Relaxed crystal structures

NiIBr (P63mc), relaxed in r2SCAN+rVV10:
{"group": "P6_3mc", "cell": {"a": 3.8, "c": 12.588}, "sites": [["Ni", "2b", "1/3", "2/3", 0], ["I", "2a", 0, 0, 0.124], ["Br", "2b", "1/3", "2/3", 0.3903]]}

GdIBr (R3m), relaxed in r2SCAN+rVV10:
{"group": "R3m", "cell": {"a": 3.977, "c": 21.74}, "sites": [["Gd", "3a", 0, 0, 0], ["I", "3a", 0, 0, 0.4295], ["Br", "3a", 0, 0, 0.2487]]}

GdCBr (C2/m), relaxed in r2SCAN+rVV10:
{"group": "C2/m", "cell": {"a": 7.036, "b": 3.827, "c": 9.981, "beta": 99.92}, "sites": [["Gd", "4i", 0.4093, 0, 0.1501], ["C", "4i", 0.0876, 0, 0.0374], ["Br", "4i", 0.7978, 0, 0.3412]]}

GdBrCl (P63mc), relaxed in r2SCAN+rVV10:
{"group": "P6_3mc", "cell": {"a": 3.794, "c": 13.421}, "sites": [["Gd", "2b", "1/3", "2/3", 0.25], ["Br", "2b", "2/3", "1/3", 0.3924], ["Cl", "2b", "2/3", "1/3", 0.1219]]}

GdBrCl (P3m1), relaxed in r2SCAN+rVV10:
{"group": "P3m1", "cell": {"a": 3.795, "c": 13.388}, "sites": [["Gd", "1a", 0, 0, 0], ["Br", "1b", "1/3", "2/3", 0.143], ["Cl", "1b", "1/3", "2/3", 0.8718], ["Gd", "1c", "2/3", "1/3", 0.5237], ["Br", "1a", 0, 0, 0.3808], ["Cl", "1a", 0, 0, 0.6519]]}
